Relaxed structures: P213 ZrOS(100) on P63/mmc WSe2(0001)

3 cells of ZrOS(100) on 10 of WSe2(0001), with [010] along [1-100]; the film is strained by +0.1% and −3.7% in the plane and +2.1% along its normal. The learned potential PET-MAD placed the film on the substrate, for up to three pairs of terminations. DFT then relaxed up to 6 Å on each side of the interface, with the rest of the substrate held and the rest of the film rigid, and the same atoms of each slab alone.

The interface (42 O, 42 S, 80 Se, 40 W and 42 Zr atoms), relaxed in r2SCAN+rVV10:
246
Lattice="0 5.7146 0 -16.4966 0 0 0 0 60.48" pbc="T T F"
Se -14.841 0.946 6.63
Se -11.541 0.946 6.63
Se -8.242 0.946 6.63
Se -4.942 0.946 6.63
Se -1.643 0.946 6.63
Se -16.49 3.803 6.63
Se -13.191 3.803 6.63
Se -9.892 3.803 6.63
Se -6.592 3.803 6.63
Se -3.293 3.803 6.63
W -16.493 1.898 8.294
W -13.194 1.898 8.294
W -9.894 1.898 8.294
W -6.595 1.898 8.294
W -3.296 1.898 8.294
W -14.843 4.755 8.294
W -11.544 4.755 8.294
W -8.245 4.755 8.294
W -4.945 4.755 8.294
W -1.646 4.755 8.294
Se -14.843 0.945 9.954
Se -11.544 0.945 9.954
Se -8.245 0.945 9.954
Se -4.945 0.945 9.954
Se -1.646 0.945 9.954
Se -16.493 3.803 9.954
Se -13.193 3.803 9.954
Se -9.894 3.803 9.954
Se -6.595 3.803 9.954
Se -3.296 3.803 9.954
Se -13.197 1.905 13.27
Se -9.898 1.905 13.27
Se -6.599 1.905 13.27
Se -3.299 1.905 13.27
Se 0 1.905 13.27
Se -14.847 4.762 13.27
Se -11.548 4.762 13.27
Se -8.248 4.762 13.27
Se -4.949 4.762 13.27
Se -1.65 4.762 13.27
W -14.847 0.952 14.936
W -11.548 0.952 14.936
W -8.248 0.952 14.936
W -4.949 0.952 14.936
W -1.65 0.952 14.936
W -13.197 3.81 14.936
W -9.898 3.81 14.936
W -6.599 3.81 14.936
W -3.299 3.81 14.936
W 0 3.81 14.936
Se -13.197 1.905 16.603
Se -9.898 1.905 16.603
Se -6.599 1.905 16.603
Se -3.299 1.905 16.603
Se 0 1.905 16.603
Se -14.847 4.762 16.603
Se -11.548 4.762 16.603
Se -8.248 4.762 16.603
Se -4.949 4.762 16.603
Se -1.65 4.762 16.603
Se -14.847 0.952 19.812
Se -11.548 0.952 19.812
Se -8.248 0.952 19.812
Se -4.949 0.952 19.812
Se -1.65 0.952 19.812
Se -13.197 3.81 19.812
Se -9.898 3.81 19.812
Se -6.599 3.81 19.812
Se -3.299 3.81 19.812
Se 0 3.81 19.812
W -13.197 1.905 21.478
W -9.898 1.905 21.478
W -6.599 1.905 21.478
W -3.299 1.905 21.478
W 0 1.905 21.478
W -14.847 4.762 21.478
W -11.548 4.762 21.478
W -8.248 4.762 21.478
W -4.949 4.762 21.478
W -1.65 4.762 21.478
Se -14.847 0.952 23.144
Se -11.548 0.952 23.144
Se -8.248 0.952 23.144
Se -4.949 0.952 23.144
Se -1.65 0.952 23.144
Se -13.197 3.81 23.144
Se -9.898 3.81 23.144
Se -6.599 3.81 23.144
Se -3.299 3.81 23.144
Se 0 3.81 23.144
Se -13.212 1.928 26.399
Se -9.913 1.922 26.4
Se -6.613 1.931 26.404
Se -3.314 1.925 26.408
Se -0.021 1.928 26.402
Se -14.865 4.791 26.393
Se -11.562 4.79 26.394
Se -8.262 4.791 26.395
Se -4.964 4.793 26.4
Se -1.668 4.79 26.401
W -14.864 0.977 28.064
W -11.563 0.975 28.071
W -8.265 0.976 28.07
W -4.965 0.977 28.075
W -1.665 0.976 28.078
W -13.216 3.84 28.056
W -9.911 3.83 28.055
W -6.614 3.844 28.063
W -3.319 3.833 28.064
W -0.013 3.837 28.061
Se -13.219 1.942 29.722
Se -9.913 1.931 29.739
Se -6.616 1.946 29.724
Se -3.317 1.933 29.744
Se -0.008 1.938 29.73
Se -14.861 4.788 29.735
Se -11.558 4.773 29.717
Se -8.273 4.781 29.729
Se -4.963 4.784 29.737
Se -1.668 4.773 29.724
S -6.791 0.287 32.69
S -12.263 0.453 32.715
S -1.195 0.549 32.728
O -15.151 5.528 33.835
O -9.693 5.522 33.797
O -4.164 5.635 33.776
Zr -13.866 1.23 34.213
Zr -8.351 1.166 34.187
Zr -2.848 1.281 34.203
Zr -5.667 5.148 34.91
Zr -11.207 5.154 34.939
Zr -0.201 5.188 34.945
S -7.891 3.55 35.212
S -13.415 3.592 35.276
S -2.435 3.636 35.265
O -7.005 0.767 35.631
O -12.529 0.802 35.657
O -1.532 0.831 35.662
O -16.251 3.776 36.487
O -10.735 3.756 36.486
O -5.256 3.763 36.489
S -15.309 0.909 36.576
S -9.795 0.888 36.553
S -4.302 0.899 36.564
Zr -12.039 2.246 37.04
Zr -6.548 2.234 37.019
Zr -1.05 2.264 37.047
Zr -14.84 4.371 37.89
Zr -9.34 4.369 37.894
Zr -3.852 4.375 37.89
O -13.581 2.792 38.312
O -8.085 2.787 38.299
O -2.589 2.798 38.313
S -12.563 5.671 38.459
S -7.068 5.67 38.456
S -1.569 5.676 38.459
S -16.29 2.844 39.391
S -10.791 2.844 39.391
S -5.293 2.844 39.391
O -15.278 5.646 39.479
O -9.78 5.646 39.479
O -4.281 5.646 39.479
Zr -14.029 1.51 39.931
Zr -8.53 1.51 39.931
Zr -3.032 1.51 39.931
Zr -11.281 5.102 40.801
Zr -5.782 5.102 40.801
Zr -0.283 5.102 40.801
O -12.531 0.964 41.255
O -7.032 0.964 41.255
O -1.533 0.964 41.255
S -13.544 3.769 41.34
S -8.045 3.769 41.34
S -2.546 3.769 41.34
S -15.323 0.914 42.305
S -9.824 0.914 42.305
S -4.325 0.914 42.305
O -16.334 3.824 42.391
O -10.835 3.824 42.391
O -5.336 3.824 42.391
Zr -12.085 2.246 42.844
Zr -6.587 2.246 42.844
Zr -1.088 2.246 42.844
Zr -14.832 4.368 43.715
Zr -9.333 4.368 43.715
Zr -3.835 4.368 43.715
O -13.582 2.791 44.168
O -8.083 2.791 44.168
O -2.584 2.791 44.168
S -12.569 5.699 44.254
S -7.071 5.699 44.254
S -1.572 5.699 44.254
S -16.29 2.844 45.217
S -10.791 2.844 45.217
S -5.293 2.844 45.217
O -15.278 5.646 45.305
O -9.78 5.646 45.305
O -4.281 5.646 45.305
Zr -14.029 1.51 45.757
Zr -8.53 1.51 45.757
Zr -3.032 1.51 45.757
Zr -11.281 5.102 46.628
Zr -5.782 5.102 46.628
Zr -0.283 5.102 46.628
O -12.531 0.964 47.082
O -7.032 0.964 47.082
O -1.533 0.964 47.082
S -13.544 3.769 47.166
S -8.045 3.769 47.166
S -2.546 3.769 47.166
S -15.312 0.951 48.097
S -9.813 0.951 48.097
S -4.314 0.951 48.097
O -16.336 3.825 48.253
O -10.837 3.825 48.253
O -5.338 3.825 48.253
Zr -12.097 2.244 48.666
Zr -6.598 2.244 48.666
Zr -1.099 2.244 48.666
Zr -14.789 4.361 49.512
Zr -9.29 4.361 49.512
Zr -3.791 4.361 49.512
S -12.528 0.019 49.996
S -7.029 0.019 49.996
S -1.531 0.019 49.996
O -13.481 2.871 50.087
O -7.982 2.871 50.087
O -2.483 2.871 50.087
O -15.22 0.065 50.925
O -9.722 0.065 50.925
O -4.223 0.065 50.925
S -16.157 3.008 51.321
S -10.658 3.008 51.321
S -5.159 3.008 51.321
Zr -13.935 1.46 51.623
Zr -8.436 1.46 51.623
Zr -2.937 1.46 51.623
Zr -11.11 5.402 52.343
Zr -5.612 5.402 52.343
Zr -0.113 5.402 52.343
O -12.465 1.012 52.786
O -6.966 1.012 52.786
O -1.467 1.012 52.786
S -15.071 0.556 53.875
S -9.572 0.556 53.875
S -4.073 0.556 53.875

The strained slab of P213 ZrOS(100) alone (42 O, 42 S and 42 Zr atoms), relaxed in r2SCAN+rVV10:
126
Lattice="0 5.7146 0 -16.4966 0 0 0 0 34.56" pbc="T T F"
S -12.3 0.309 6.68
S -6.723 0.503 6.707
S -1.251 0.496 6.693
O -15.186 5.513 7.815
O -4.149 5.55 7.83
O -9.675 5.636 7.784
Zr -13.848 1.169 8.189
Zr -2.85 1.241 8.203
Zr -8.336 1.262 8.21
Zr -11.172 5.15 8.914
Zr -5.688 5.184 8.937
Zr -0.208 5.158 8.942
S -13.392 3.551 9.23
S -7.926 3.622 9.26
S -2.42 3.597 9.28
O -12.505 0.77 9.636
O -7.017 0.82 9.664
O -1.528 0.805 9.659
O -16.24 3.759 10.493
O -10.752 3.763 10.495
O -5.255 3.777 10.493
S -15.296 0.89 10.564
S -9.799 0.897 10.573
S -4.306 0.909 10.582
Zr -12.045 2.234 11.026
Zr -1.044 2.246 11.046
Zr -6.547 2.259 11.051
Zr -14.841 4.368 11.899
Zr -9.352 4.373 11.897
Zr -3.846 4.372 11.896
O -13.583 2.788 12.31
O -8.087 2.798 12.32
O -2.584 2.795 12.321
S -12.57 5.671 12.466
S -7.071 5.676 12.469
S -1.57 5.673 12.468
S -16.294 2.844 13.397
S -10.795 2.844 13.397
S -5.296 2.844 13.397
O -15.282 5.646 13.485
O -9.783 5.646 13.485
O -4.284 5.646 13.485
Zr -14.033 1.51 13.937
Zr -8.534 1.51 13.937
Zr -3.035 1.51 13.937
Zr -11.285 5.102 14.808
Zr -5.786 5.102 14.808
Zr -0.287 5.102 14.808
O -12.535 0.965 15.262
O -7.036 0.965 15.262
O -1.537 0.965 15.262
S -13.548 3.77 15.346
S -8.049 3.77 15.346
S -2.55 3.77 15.346
S -15.327 0.914 16.312
S -9.828 0.914 16.312
S -4.329 0.914 16.312
O -16.337 3.824 16.398
O -10.839 3.824 16.398
O -5.34 3.824 16.398
Zr -12.089 2.246 16.85
Zr -6.59 2.246 16.85
Zr -1.091 2.246 16.85
Zr -14.836 4.368 17.721
Zr -9.337 4.368 17.721
Zr -3.838 4.368 17.721
O -13.586 2.791 18.175
O -8.087 2.791 18.175
O -2.588 2.791 18.175
S -12.573 5.699 18.261
S -7.074 5.699 18.261
S -1.575 5.699 18.261
S -16.294 2.844 19.224
S -10.795 2.844 19.224
S -5.296 2.844 19.224
O -15.282 5.646 19.312
O -9.783 5.646 19.312
O -4.284 5.646 19.312
Zr -14.033 1.51 19.764
Zr -8.534 1.51 19.764
Zr -3.035 1.51 19.764
Zr -11.285 5.102 20.634
Zr -5.786 5.102 20.634
Zr -0.287 5.102 20.634
O -12.535 0.965 21.089
O -7.036 0.965 21.089
O -1.537 0.965 21.089
S -13.548 3.77 21.173
S -8.049 3.77 21.173
S -2.55 3.77 21.173
S -15.315 0.951 22.104
S -9.816 0.951 22.104
S -4.318 0.951 22.104
O -16.34 3.825 22.26
O -10.841 3.825 22.26
O -5.342 3.825 22.26
Zr -12.101 2.244 22.673
Zr -6.602 2.244 22.673
Zr -1.103 2.244 22.673
Zr -14.793 4.361 23.519
Zr -9.294 4.361 23.519
Zr -3.795 4.361 23.519
S -12.532 0.019 24.002
S -7.033 0.019 24.002
S -1.534 0.019 24.002
O -13.485 2.871 24.094
O -7.986 2.871 24.094
O -2.487 2.871 24.094
O -15.224 0.065 24.932
O -9.725 0.065 24.932
O -4.226 0.065 24.932
S -16.16 3.008 25.328
S -10.662 3.008 25.328
S -5.163 3.008 25.328
Zr -13.939 1.46 25.629
Zr -8.44 1.46 25.629
Zr -2.941 1.46 25.629
Zr -11.114 5.402 26.35
Zr -5.615 5.402 26.35
Zr -0.116 5.402 26.35
O -12.469 1.012 26.792
O -6.97 1.012 26.792
O -1.471 1.012 26.792
S -15.075 0.556 27.882
S -9.576 0.556 27.882
S -4.077 0.556 27.882
